Relaxed structures from a DFT study of WO(OH)Cl2 adsorbed on Si-terminated tetragonal WSi2(112)

They can include metastable forms and reference structures, such as a clean host or a free molecule. Learned potentials proposed many of the starting structures, and made any amorphous part.

A slab (Cl2HO2Si60W25), relaxed in rev-vdW-DF2 with the first 48 atoms held:
90
Lattice="12.8777 0 0 -3.2607 9.6582 0 0 0 25" pbc="T T F"
Si 3.079 3.092 6
Si 9.518 3.092 6
Si -0.154 6.311 6
Si 6.285 6.311 6
Si 3.051 9.531 6
Si 9.49 9.531 6
Si 5.51 2.3 6.67
Si 11.949 2.3 6.67
Si 2.276 5.519 6.67
Si 8.715 5.519 6.67
Si -0.957 8.739 6.67
Si 5.482 8.739 6.67
W 1.479 1.485 7.322
W 7.918 1.485 7.322
W 4.685 4.705 7.322
W 11.124 4.705 7.322
W 1.451 7.924 7.322
W 7.89 7.924 7.322
Si 3.887 0.671 7.973
Si 10.326 0.671 7.973
Si 0.654 3.89 7.973
Si 7.093 3.89 7.973
Si 3.86 7.109 7.973
Si 10.299 7.109 7.973
Si 3.085 3.098 8.643
Si 9.524 3.098 8.643
Si -0.148 6.317 8.643
Si 6.29 6.317 8.643
Si 3.057 9.537 8.643
Si 9.496 9.537 8.643
W 5.493 2.283 9.294
W 11.932 2.283 9.294
W 2.26 5.503 9.294
W 8.699 5.503 9.294
W -0.973 8.722 9.294
W 5.465 8.722 9.294
Si 1.462 1.468 9.946
Si 7.901 1.468 9.946
Si 4.668 4.688 9.946
Si 11.107 4.688 9.946
Si 1.435 7.907 9.946
Si 7.874 7.907 9.946
Si 3.893 0.676 10.616
Si 10.332 0.676 10.616
Si 0.66 3.896 10.616
Si 7.099 3.896 10.616
Si 3.866 7.115 10.616
Si 10.304 7.115 10.616
W 3.08 3.091 11.255
W 9.519 3.091 11.26
W -0.166 6.309 11.305
W 6.284 6.3 11.334
W 3.041 9.536 11.274
W 9.486 9.531 11.296
Si 5.499 2.3 11.88
Si 11.949 2.284 11.872
Si 8.708 5.513 11.87
Si 5.465 8.743 11.883
Si -0.961 8.752 11.906
Si 2.252 5.505 12.003
Si 11.092 4.713 12.547
Si 4.679 4.657 12.593
Si 7.911 1.448 12.736
Si 1.45 1.477 12.733
Si 7.89 7.914 12.723
Si 1.492 7.943 12.76
W 10.363 0.695 13.183
W 3.903 0.769 13.185
W 0.62 3.864 13.191
W 7.144 3.905 13.179
W 3.916 7.143 13.169
W 10.3 7.102 13.204
Si 2.985 3.12 13.918
Si 9.53 3.073 13.862
Si -0.211 6.628 13.908
Si 3.072 9.465 13.911
Si 9.48 9.477 13.914
Si 6.268 6.249 13.975
Si 5.76 2.169 14.365
Si 5.709 8.671 14.376
Si 11.905 2.308 14.494
Si 8.755 5.513 14.468
Si -0.962 8.943 14.456
O 0.314 5.242 14.762
Si 3.894 5.248 14.851
W 11.174 4.758 15.057
O 9.146 4.953 16.081
Cl 11.862 2.725 16.658
H 9.387 5.634 16.756
Cl -1.343 6.285 16.94

A slab (Cl2HO2Si60W25), relaxed in rev-vdW-DF2 with the first 48 atoms held:
90
Lattice="12.8777 0 0 -3.2607 9.6582 0 0 0 25" pbc="T T F"
Si 3.079 3.092 6
Si 9.518 3.092 6
Si -0.154 6.311 6
Si 6.285 6.311 6
Si 3.051 9.531 6
Si 9.49 9.531 6
Si 5.51 2.3 6.67
Si 11.949 2.3 6.67
Si 2.276 5.519 6.67
Si 8.715 5.519 6.67
Si -0.957 8.739 6.67
Si 5.482 8.739 6.67
W 1.479 1.485 7.322
W 7.918 1.485 7.322
W 4.685 4.705 7.322
W 11.124 4.705 7.322
W 1.451 7.924 7.322
W 7.89 7.924 7.322
Si 3.887 0.671 7.973
Si 10.326 0.671 7.973
Si 0.654 3.89 7.973
Si 7.093 3.89 7.973
Si 3.86 7.109 7.973
Si 10.299 7.109 7.973
Si 3.085 3.098 8.643
Si 9.524 3.098 8.643
Si -0.148 6.317 8.643
Si 6.29 6.317 8.643
Si 3.057 9.537 8.643
Si 9.496 9.537 8.643
W 5.493 2.283 9.294
W 11.932 2.283 9.294
W 2.26 5.503 9.294
W 8.699 5.503 9.294
W -0.973 8.722 9.294
W 5.465 8.722 9.294
Si 1.462 1.468 9.946
Si 7.901 1.468 9.946
Si 4.668 4.688 9.946
Si 11.107 4.688 9.946
Si 1.435 7.907 9.946
Si 7.874 7.907 9.946
Si 3.893 0.676 10.616
Si 10.332 0.676 10.616
Si 0.66 3.896 10.616
Si 7.099 3.896 10.616
Si 3.866 7.115 10.616
Si 10.304 7.115 10.616
W 3.094 3.089 11.309
W 9.488 3.089 11.299
W -0.159 6.311 11.277
W 6.288 6.304 11.297
W 3.046 9.524 11.259
W 9.483 9.527 11.276
Si 5.526 2.272 11.868
Si 11.936 2.299 11.883
Si 2.283 5.509 11.879
Si 8.704 5.521 11.893
Si -0.962 8.72 11.874
Si 5.472 8.732 11.855
Si 7.878 1.458 12.576
Si 1.431 1.45 12.717
Si 11.103 4.702 12.724
Si 1.427 7.919 12.738
Si 4.667 4.696 12.761
Si 7.865 7.917 12.786
W 3.916 0.675 13.171
W 10.306 0.727 13.194
W 0.678 3.931 13.176
W 3.903 7.123 13.185
W 10.322 7.148 13.188
W 7.187 3.9 13.256
Si 2.907 3.075 13.928
Si -0.224 6.316 13.899
Si 6.306 6.294 13.899
Si 3.057 9.518 13.918
Si 9.426 9.553 13.909
Si 9.587 3.092 14.008
Si 5.144 2.568 14.305
Si 11.951 2.459 14.402
Si 8.812 5.591 14.427
Si 2.117 5.861 14.365
Si 5.537 8.714 14.432
Si -1.033 8.946 14.374
W 7.975 1.453 15.096
O 6.546 2.992 15.128
O 5.731 9.229 16.062
Cl 9.268 2.821 16.675
H 5.033 9.004 16.727
Cl 6.528 0.692 16.95

A slab (Cl2HO2Si60W25, net moment 0.4 μB), relaxed in rev-vdW-DF2 with the first 48 atoms held:
90
Lattice="12.8777 0 0 -3.2607 9.6582 0 0 0 25" pbc="T T F"
Si 3.079 3.092 6
Si 9.518 3.092 6
Si -0.154 6.311 6
Si 6.285 6.311 6
Si 3.051 9.531 6
Si 9.49 9.531 6
Si 5.51 2.3 6.67
Si 11.949 2.3 6.67
Si 2.276 5.519 6.67
Si 8.715 5.519 6.67
Si -0.957 8.739 6.67
Si 5.482 8.739 6.67
W 1.479 1.485 7.322
W 7.918 1.485 7.322
W 4.685 4.705 7.322
W 11.124 4.705 7.322
W 1.451 7.924 7.322
W 7.89 7.924 7.322
Si 3.887 0.671 7.973
Si 10.326 0.671 7.973
Si 0.654 3.89 7.973
Si 7.093 3.89 7.973
Si 3.86 7.109 7.973
Si 10.299 7.109 7.973
Si 3.085 3.098 8.643
Si 9.524 3.098 8.643
Si -0.148 6.317 8.643
Si 6.29 6.317 8.643
Si 3.057 9.537 8.643
Si 9.496 9.537 8.643
W 5.493 2.283 9.294
W 11.932 2.283 9.294
W 2.26 5.503 9.294
W 8.699 5.503 9.294
W -0.973 8.722 9.294
W 5.465 8.722 9.294
Si 1.462 1.468 9.946
Si 7.901 1.468 9.946
Si 4.668 4.688 9.946
Si 11.107 4.688 9.946
Si 1.435 7.907 9.946
Si 7.874 7.907 9.946
Si 3.893 0.676 10.616
Si 10.332 0.676 10.616
Si 0.66 3.896 10.616
Si 7.099 3.896 10.616
Si 3.866 7.115 10.616
Si 10.304 7.115 10.616
W 3.067 3.095 11.298
W 9.514 3.087 11.275
W -0.151 6.289 11.28
W 6.285 6.304 11.271
W 3.046 9.525 11.275
W 9.487 9.538 11.281
Si 5.504 2.285 11.886
Si 11.933 2.296 11.867
Si 2.259 5.532 11.886
Si 8.709 5.517 11.884
Si -0.956 8.729 11.89
Si 5.476 8.736 11.87
Si 7.898 1.446 12.743
Si 4.719 4.698 12.655
Si 1.464 1.435 12.752
Si 11.083 4.67 12.76
Si 1.447 7.883 12.771
Si 7.873 7.89 12.765
W 3.923 0.696 13.186
W 10.335 0.697 13.164
W 7.116 3.923 13.186
W 3.905 7.14 13.176
W 10.327 7.141 13.175
W 0.678 3.92 13.323
Si 3.147 3.017 13.884
Si 9.506 3.063 13.887
Si -0.168 6.321 13.871
Si 6.291 6.269 13.897
Si 3.056 9.459 13.897
Si 9.504 9.491 13.892
Si 5.79 2.151 14.401
Si 2.756 5.33 14.447
Si 8.88 5.478 14.406
Si -0.781 8.677 14.429
Si 5.677 8.662 14.358
Si 11.993 2.142 14.451
W 0.59 3.868 15.853
O -0.775 2.539 16.084
O 2.265 5.257 16.154
H 2.066 6.12 16.567
Cl 2.127 2.377 16.714
Cl -0.68 5.513 16.872
